Relaxed surfaces of YIn11N12 (Cmc21)

Miller indices refer to the conventional cell with roughly a = 21.4 Å, b = 12.3 Å, c = 5.7 Å. A slab's termination, or an adsorbate's site, needn't be the most stable one. Unless it was free, the lattice is the bulk crystal's, which may come from another functional.

A (010) slab (44 In, 48 N and 4 Y atoms), relaxed in r2SCAN+rVV10:
96
Lattice="5.6998 0 0 0 21.3747 0 0 0 25.6182" pbc="T T F"
Y 2.872 10.687 7.516
N 0.665 3.606 7.638
N 0.665 17.768 7.638
N 0.682 7.155 7.711
N 0.771 10.687 7.727
N 0.682 14.22 7.711
N 0.672 0 7.753
In 2.7 0 7.997
In 2.684 3.583 7.952
In 2.704 7.122 8.029
In 2.704 14.253 8.029
In 2.684 17.791 7.952
In 0.025 1.831 8.579
In 0.03 5.366 8.624
In 0.03 16.009 8.624
In 0.025 19.544 8.579
N 3.569 1.805 8.692
N 3.576 5.334 8.743
In 0.043 8.936 8.661
N 3.558 8.937 8.697
In 0.043 12.439 8.661
N 3.558 12.438 8.697
N 3.576 16.04 8.743
N 3.569 19.57 8.692
N 0.691 1.879 10.696
N 0.698 5.391 10.749
N 0.698 15.984 10.749
N 0.691 19.496 10.696
In 2.837 1.834 10.788
In 2.853 5.367 10.839
N 0.701 8.923 10.764
In 2.858 8.936 10.78
In 2.858 12.439 10.78
N 0.701 12.452 10.764
In 2.853 16.008 10.839
In 2.837 19.54 10.788
Y 0.017 0 11.687
N 3.441 0 11.741
In 0.029 3.616 11.74
In 0.029 17.759 11.74
N 3.558 3.584 11.804
In 0.022 7.158 11.764
N 3.552 7.156 11.787
In 0.031 10.687 11.775
N 3.565 10.687 11.787
In 0.022 14.217 11.764
N 3.552 14.219 11.787
N 3.558 17.791 11.804
N 0.708 3.584 13.814
N 0.702 7.156 13.831
N 0.715 10.687 13.831
In 2.88 10.687 13.843
N 0.702 14.219 13.831
N 0.708 17.791 13.814
N 0.591 0 13.877
Y 2.867 0 13.931
In 2.879 3.616 13.878
In 2.872 7.158 13.854
In 2.872 14.217 13.854
In 2.879 17.759 13.878
In 5.687 1.834 14.83
In 0.004 5.367 14.779
In 0.008 8.936 14.838
In 0.008 12.439 14.838
In 0.004 16.008 14.779
In 5.687 19.54 14.83
N 3.541 1.879 14.922
N 3.548 5.391 14.869
N 3.55 8.923 14.854
N 3.55 12.452 14.854
N 3.548 15.984 14.869
N 3.541 19.496 14.922
N 0.72 1.805 16.926
N 0.726 5.334 16.875
N 0.708 8.937 16.921
N 0.708 12.438 16.921
N 0.726 16.04 16.875
N 0.72 19.57 16.926
In 2.875 1.831 17.039
In 2.88 5.366 16.994
In 2.893 8.936 16.957
In 2.893 12.439 16.957
In 2.88 16.009 16.994
In 2.875 19.544 17.039
In 5.55 0 17.622
In 5.554 7.122 17.59
In 5.554 14.253 17.59
In 5.533 3.583 17.666
In 5.533 17.791 17.666
N 3.522 0 17.865
N 3.532 7.155 17.907
N 3.62 10.687 17.891
N 3.532 14.22 17.907
N 3.515 3.606 17.98
N 3.515 17.768 17.98
Y 0.022 10.687 18.103

A (010) slab (44 In, 48 N and 4 Y atoms), relaxed in r2SCAN+rVV10:
96
Lattice="5.6998 0 0 0 21.3747 0 0 0 25.699" pbc="T T F"
N 0.694 8.797 7.647
N 0.694 12.578 7.647
N 0.693 5.281 7.724
N 0.693 16.093 7.724
N 0.685 1.756 7.765
N 0.685 19.619 7.765
In 2.71 8.819 7.87
In 2.71 12.556 7.87
In 2.705 1.764 8.043
In 2.712 5.304 8.012
In 2.712 16.07 8.012
In 2.705 19.611 8.043
Y 0.008 10.687 8.491
In 0.045 7.061 8.633
N 3.438 10.687 8.57
In 0.045 14.314 8.633
In 0.035 0 8.72
In 0.037 3.532 8.683
N 3.589 7.092 8.75
N 3.589 14.283 8.75
In 0.037 17.842 8.683
N 3.583 0 8.818
N 3.586 3.539 8.79
N 3.586 17.836 8.79
N 0.593 10.687 10.734
N 0.699 0 10.844
N 0.704 3.562 10.797
N 0.701 7.105 10.763
In 2.859 7.085 10.849
Y 2.855 10.687 10.79
N 0.701 14.269 10.763
In 2.859 14.29 10.849
N 0.704 17.813 10.797
In 2.857 0 10.911
In 2.857 3.545 10.882
In 2.857 17.83 10.882
In 0.032 1.801 11.812
In 0.033 5.34 11.791
N 3.565 5.321 11.84
N 3.55 8.845 11.83
In 0.015 8.882 11.765
In 0.015 12.493 11.765
N 3.55 12.53 11.83
In 0.033 16.035 11.791
N 3.565 16.054 11.84
In 0.032 19.574 11.812
N 3.563 1.78 11.87
N 3.563 19.595 11.87
N 0.713 8.907 13.829
N 0.713 12.468 13.829
N 0.7 1.843 13.869
In 2.865 1.805 13.934
In 2.883 5.347 13.908
N 0.715 5.367 13.859
In 2.882 8.887 13.887
In 2.882 12.488 13.887
N 0.715 16.008 13.859
In 2.883 16.028 13.908
N 0.7 19.532 13.869
In 2.865 19.57 13.934
In 0.007 7.142 14.817
In 0.007 10.687 14.788
In 0.007 14.232 14.817
Y 0.005 0 14.909
In 0.009 3.602 14.85
N 3.551 3.582 14.936
N 3.554 7.126 14.902
N 3.549 10.687 14.855
N 3.554 14.249 14.902
In 0.009 17.772 14.85
N 3.551 17.793 14.936
N 3.443 0 14.965
N 0.74 3.596 16.949
N 0.736 7.148 16.909
N 0.733 10.687 16.881
N 0.736 14.226 16.909
N 0.74 17.779 16.949
In 2.887 7.155 17.016
In 2.885 10.687 16.979
In 2.887 14.22 17.016
N 0.588 0 17.129
In 2.895 3.627 17.066
In 2.895 17.748 17.066
Y 2.858 0 17.208
In 5.562 5.383 17.687
In 5.555 8.923 17.656
In 5.555 12.451 17.656
In 5.562 15.992 17.687
In 5.56 1.869 17.829
In 5.56 19.506 17.829
N 3.535 8.931 17.934
N 3.535 12.444 17.934
N 3.543 5.406 17.975
N 3.543 15.969 17.975
N 3.544 1.891 18.052
N 3.544 19.484 18.052

A (310) slab (44 In, 48 N and 4 Y atoms), relaxed in r2SCAN+rVV10 with the first 48 atoms held:
96
Lattice="5.6998 0 0 0 21.3661 0 0 0 25.6733" pbc="T T F"
N 3.534 2.767 10.735
Y 0.003 20.423 10.75
In 5.694 2.725 10.767
In 0.001 6.233 10.775
N 3.538 6.26 10.772
In 0.006 9.79 10.779
N 3.54 9.793 10.806
In 0.001 13.35 10.784
N 3.538 13.361 10.809
In 0.006 16.864 10.784
N 3.539 16.889 10.77
N 3.43 20.434 10.756
N 0.58 0.932 11.833
Y 2.853 0.943 11.839
N 0.689 4.477 11.819
In 2.856 4.502 11.805
N 0.688 8.006 11.78
In 2.851 8.016 11.805
N 0.69 11.573 11.783
In 2.856 11.576 11.81
N 0.688 15.106 11.817
In 2.851 15.133 11.814
In 2.844 18.642 11.822
N 0.684 18.599 11.854
In 0.006 7.989 13.82
N 3.539 7.989 13.848
In 0.009 11.581 13.828
In 5.694 0.904 13.918
N 3.534 4.448 13.864
In 0.005 4.452 13.866
N 3.537 11.583 13.864
In 0.006 15.131 13.863
N 3.54 15.155 13.852
In 0.009 18.667 13.891
N 3.537 18.698 13.875
N 3.534 0.898 13.971
N 0.684 9.782 14.788
In 2.844 9.776 14.84
N 0.689 2.691 14.911
In 2.856 2.692 14.939
N 0.684 6.232 14.895
In 2.855 6.228 14.892
N 0.687 13.348 14.883
In 2.858 13.38 14.867
N 0.69 16.891 14.906
In 2.856 16.915 14.895
N 0.687 20.463 14.895
In 2.858 20.465 14.93
N 3.536 0.908 7.738
N 3.525 4.481 7.656
N 3.532 8.024 7.729
N 3.531 15.123 7.726
N 3.527 18.665 7.665
N 3.533 11.575 7.75
In 5.561 18.662 7.846
In 5.571 0.907 7.883
In 5.549 4.464 7.921
In 5.559 8.014 7.95
In 5.559 15.125 7.944
In 5.562 11.573 7.957
In 2.894 2.714 8.622
In 2.89 6.237 8.645
In 2.892 16.908 8.649
N 0.722 20.458 8.553
In 2.882 20.453 8.585
N 0.731 2.685 8.679
N 0.732 6.229 8.696
N 0.736 9.791 8.703
In 2.894 9.794 8.677
N 0.736 13.353 8.707
In 2.894 13.355 8.681
N 0.73 16.911 8.693
In 0.039 2.663 17.034
N 3.582 2.679 17.014
In 0.046 6.195 17.031
N 3.59 6.208 16.962
Y 0.035 9.805 16.978
N 3.426 9.846 16.98
In 0.036 13.36 16.993
N 3.548 13.36 16.95
In 0.033 16.913 17.026
N 3.579 16.938 16.969
In 0.037 20.466 17.024
N 3.58 20.467 17.008
In 2.709 0.889 17.735
In 2.707 7.989 17.698
In 2.694 15.152 17.67
In 2.695 18.694 17.749
In 2.703 4.455 17.759
N 0.68 0.878 17.952
N 0.677 4.428 17.986
N 0.69 7.963 17.968
N 0.741 11.631 17.974
N 0.67 15.135 17.963
N 0.667 18.69 17.969
Y 2.834 11.637 18.162

A (100) slab (22 In, 24 N and 2 Y atoms), relaxed in r2SCAN+rVV10 with the first 16 atoms held:
48
Lattice="5.6998 0 0 0 12.3341 0 0 0 24.2021" pbc="T T F"
In 0.006 2.053 11.209
N 3.54 2.068 11.23
N 0.69 4.099 11.186
In 2.856 4.114 11.208
In 0.006 8.22 11.208
N 3.54 8.235 11.186
N 0.69 10.266 11.23
In 2.856 10.281 11.209
N 0.688 1.008 12.968
In 2.851 1.03 12.984
In 0.009 5.128 12.953
N 3.537 5.148 12.983
N 0.687 7.186 12.983
In 2.858 7.206 12.953
In 0.001 11.304 12.984
N 3.538 11.326 12.968
N 0.696 4.134 7.633
N 3.546 8.201 7.633
N 3.549 2.025 7.661
N 0.699 10.309 7.661
In 5.592 2.23 7.869
In 2.737 3.93 7.862
In 5.587 8.405 7.862
In 2.742 10.105 7.869
N 0.707 1.014 9.435
In 2.869 1.02 9.417
In 0.015 5.15 9.388
N 3.553 5.15 9.423
N 0.703 7.184 9.423
In 2.865 7.184 9.388
In 0.019 11.314 9.417
N 3.557 11.32 9.435
In 0.004 2.084 14.731
N 0.684 4.11 14.733
N 3.534 8.224 14.733
In 2.854 10.25 14.731
N 3.536 2.086 14.766
In 2.867 4.171 14.81
In 0.017 8.163 14.81
N 0.686 10.248 14.766
In 2.715 0.831 16.285
In 5.565 11.503 16.285
N 0.67 1.089 16.536
N 3.554 5.236 16.518
N 0.704 7.098 16.518
N 3.52 11.246 16.536
Y 0.04 5.055 16.639
Y 2.89 7.28 16.639

A (130) slab (66 In, 72 N and 6 Y atoms), relaxed in r2SCAN+rVV10:
144
Lattice="5.6998 0 0 0 32.6498 0 0 0 29.4356" pbc="T T F"
N 0.697 31.678 7.598
In 2.73 31.81 7.89
N 3.544 1.043 8.221
In 5.59 0.797 8.329
N 0.674 28.143 8.279
In 2.695 28.232 8.581
In 0.025 30.064 8.838
N 3.565 30.127 8.931
N 0.688 24.666 9.047
In 2.712 24.758 9.347
Y 2.875 21.145 9.538
N 0.695 4.948 9.581
In 0.034 26.601 9.581
N 3.579 26.654 9.687
N 0.775 21.188 9.75
In 2.731 5.051 9.893
N 0.698 1.494 10.179
In 2.856 1.48 10.2
N 3.544 6.913 10.342
In 0.048 23.092 10.313
N 3.562 23.098 10.344
N 0.69 17.711 10.425
In 5.585 6.641 10.474
In 2.713 17.741 10.738
In 0.016 3.396 10.877
N 0.686 30.465 10.925
N 3.551 3.375 10.956
N 0.673 14.215 11.021
In 0.049 19.644 11
N 3.563 19.653 11.033
In 2.847 30.527 10.997
In 2.692 14.255 11.329
Y 0.018 32.491 11.577
N 3.437 32.515 11.594
In 0.037 16.128 11.661
N 0.7 26.997 11.671
N 0.684 10.693 11.786
N 3.583 16.122 11.781
In 2.859 27.036 11.751
In 2.718 10.744 12.033
In 2.86 7.246 12.336
In 0.034 12.648 12.276
In 0.032 28.939 12.279
N 3.557 28.985 12.331
N 0.705 7.202 12.363
N 3.578 12.649 12.388
N 0.704 23.509 12.376
In 2.863 23.498 12.391
N 0.695 3.735 12.947
In 2.867 3.769 13.002
In 0.021 9.125 13.023
In 0.027 25.442 12.997
N 3.555 25.449 13.016
N 3.566 9.128 13.092
N 0.705 20.028 13.07
In 2.864 20.045 13.08
N 0.591 0.233 13.709
Y 2.869 0.237 13.739
In 0.016 5.647 13.717
N 3.547 5.696 13.703
N 0.702 16.542 13.747
In 0.036 21.962 13.702
N 3.569 21.966 13.711
In 2.86 16.539 13.836
In 5.697 2.23 14.311
N 0.711 29.346 14.315
N 3.546 2.278 14.36
N 0.694 13.074 14.353
In 2.843 13.052 14.444
In 0.028 18.48 14.386
N 3.556 18.483 14.406
In 2.885 29.33 14.382
N 0.706 25.826 15.03
In 2.878 25.83 15.05
In 5.693 31.257 14.992
N 0.696 9.382 15.076
In 2.847 9.43 15.125
In 0.035 14.98 15.054
N 3.561 14.963 15.12
N 3.544 31.236 15.083
In 0.01 27.771 15.599
N 0.697 5.964 15.733
In 2.866 6.013 15.719
Y 0.019 11.422 15.696
N 3.441 11.427 15.727
N 0.719 22.344 15.724
In 2.886 22.347 15.733
N 3.552 27.768 15.688
N 0.716 2.532 16.344
In 2.871 2.535 16.412
In 0.017 7.891 16.433
N 0.705 18.861 16.419
In 2.877 18.867 16.438
In 0.014 24.265 16.355
N 3.555 24.282 16.365
N 3.545 7.925 16.489
In 0.013 20.812 17.045
N 0.728 31.661 17.048
In 0.01 4.414 17.099
N 3.555 4.458 17.072
N 0.707 15.324 17.104
N 3.554 20.801 17.059
In 2.882 15.37 17.156
In 2.884 31.662 17.16
In 5.568 0.916 17.402
N 3.534 0.967 17.65
In 0.009 17.273 17.684
N 0.733 28.188 17.654
N 0.587 11.794 17.842
N 3.55 17.313 17.764
In 2.887 28.182 17.775
Y 2.867 11.819 17.859
In 5.542 30.054 18.107
In 5.696 13.782 18.439
N 0.713 24.657 18.402
In 2.899 24.665 18.435
N 3.523 30.094 18.414
N 0.701 8.285 18.479
N 3.536 13.844 18.511
In 2.866 8.264 18.559
In 5.563 26.569 18.697
In 2.735 5.019 18.961
N 3.54 26.599 19.011
N 0.694 4.747 19.093
N 0.712 21.211 19.091
In 2.897 21.217 19.123
In 0.006 10.18 19.236
N 3.547 10.166 19.257
In 5.581 6.609 19.542
N 0.73 17.655 19.748
N 3.625 23.121 19.685
N 3.545 6.712 19.855
In 2.884 17.708 19.854
Y 0.026 23.164 19.897
In 5.561 19.552 20.089
N 3.538 19.644 20.389
N 0.715 14.183 20.504
In 2.874 14.245 20.597
In 5.545 16.078 20.855
In 2.74 10.863 21.107
N 0.694 10.617 21.215
N 3.523 16.167 21.156
In 5.579 12.5 21.546
N 3.547 12.631 21.837

A (210) slab (66 In, 72 N and 6 Y atoms), relaxed in r2SCAN+rVV10 with the first 64 atoms held:
144
Lattice="5.6998 0 0 0 32.6404 0 0 0 29.4813" pbc="T T F"
N 0.69 25.27 12.334
N 3.539 30.681 12.344
N 0.69 8.921 12.368
In 2.856 8.946 12.361
In 5.694 14.389 12.414
In 2.856 25.267 12.36
In 0.006 30.654 12.353
N 3.534 14.373 12.464
Y 0.003 1.515 12.992
N 3.43 1.524 13
N 0.687 12.43 13.032
In 0.005 17.883 13.034
N 3.534 17.879 13.03
N 0.688 28.732 13.035
In 2.851 28.76 13.037
In 2.858 12.426 13.067
In 5.694 5.113 13.702
N 3.534 5.16 13.679
N 0.689 15.956 13.726
In 0.006 21.365 13.656
N 3.539 21.36 13.684
N 0.684 32.156 13.731
In 2.844 32.203 13.708
In 2.856 15.951 13.754
In 0.009 24.891 14.344
N 0.58 3.151 14.41
Y 2.853 3.161 14.418
In 0.001 8.557 14.373
N 3.538 8.584 14.375
N 0.684 19.437 14.38
In 2.855 19.433 14.377
N 3.537 24.886 14.379
N 0.684 22.943 14.946
In 0.006 12.049 15.05
In 2.844 22.927 14.996
In 0.006 28.37 15.049
N 3.54 28.396 15.043
N 0.689 6.635 15.066
In 2.856 6.662 15.058
N 3.54 12.046 15.076
N 0.688 10.107 15.695
In 2.851 10.113 15.722
In 0.001 15.544 15.727
N 0.687 26.427 15.714
In 2.858 26.461 15.704
In 0.009 31.837 15.745
N 3.537 31.871 15.735
N 3.538 15.549 15.754
N 0.69 13.61 16.373
In 2.856 13.608 16.399
In 0.006 18.995 16.391
N 3.539 19.022 16.382
N 0.69 29.902 16.406
In 2.856 29.927 16.4
N 3.534 2.714 16.503
In 5.694 2.73 16.452
Y 0.003 22.496 17.03
N 3.43 22.505 17.039
N 0.687 0.771 17.07
In 2.858 0.766 17.105
In 0.005 6.224 17.072
N 3.534 6.22 17.069
N 0.688 17.073 17.074
In 2.851 17.1 17.076
N 3.518 6.223 7.627
In 5.549 6.089 7.909
N 0.679 4.229 8.287
N 3.512 9.713 8.346
In 2.713 4.509 8.472
In 5.534 9.611 8.665
Y 5.674 13.177 8.803
In 2.856 7.801 8.914
N 0.701 7.726 9.004
N 3.581 13.148 8.998
N 3.525 0.364 9.581
In 2.871 11.268 9.636
N 0.683 11.262 9.679
N 3.535 16.758 9.686
In 5.571 0.232 9.827
In 5.552 16.681 9.945
In 5.699 3.837 10.27
N 3.535 3.871 10.35
N 0.57 14.72 10.298
Y 2.879 14.762 10.31
N 3.518 20.236 10.337
N 0.679 31.023 10.352
In 2.722 31.3 10.472
In 5.545 20.164 10.555
N 0.686 1.904 10.87
In 2.844 1.908 10.904
In 2.891 18.319 10.939
N 3.526 7.4 10.996
N 0.735 18.292 11.003
In 5.691 7.345 11.069
N 3.501 23.727 11.066
In 5.531 23.663 11.259
N 0.719 21.77 11.619
In 2.876 21.79 11.603
N 0.679 5.394 11.667
In 2.85 5.478 11.675
N 3.526 10.882 11.717
In 5.691 10.88 11.725
N 3.483 27.206 11.752
In 5.522 27.168 11.92
In 2.684 4.318 17.577
N 0.64 4.296 17.721
In 2.82 20.556 17.701
N 3.524 26.144 17.717
In 5.687 26.071 17.725
In 0.029 9.705 17.786
N 3.57 9.708 17.762
N 0.672 20.501 17.757
In 2.678 7.825 18.163
N 0.648 7.774 18.36
N 3.579 13.211 18.438
N 3.544 29.57 18.433
In 0.038 13.203 18.463
N 0.581 24.134 18.467
Y 2.857 24.154 18.457
In 0.003 29.55 18.458
In 2.702 11.32 18.831
In 5.568 0.164 18.957
N 0.672 11.277 19.034
N 3.529 0.434 19.108
N 3.575 16.71 19.118
N 0.693 27.623 19.083
In 2.851 27.666 19.119
In 0.034 16.692 19.166
In 2.703 14.816 19.512
In 2.719 31.209 19.531
N 0.675 14.764 19.727
In 0.026 20.151 19.844
N 3.564 20.199 19.77
N 0.678 31.077 19.792
In 2.69 18.311 20.193
N 0.666 18.238 20.458
In 0.015 23.679 20.604
N 3.552 23.7 20.62
In 2.715 21.789 20.906
In 5.585 26.963 20.948
N 0.678 21.741 21.072
N 3.544 27.233 21.093
In 2.718 25.404 21.626
N 0.679 25.281 21.869
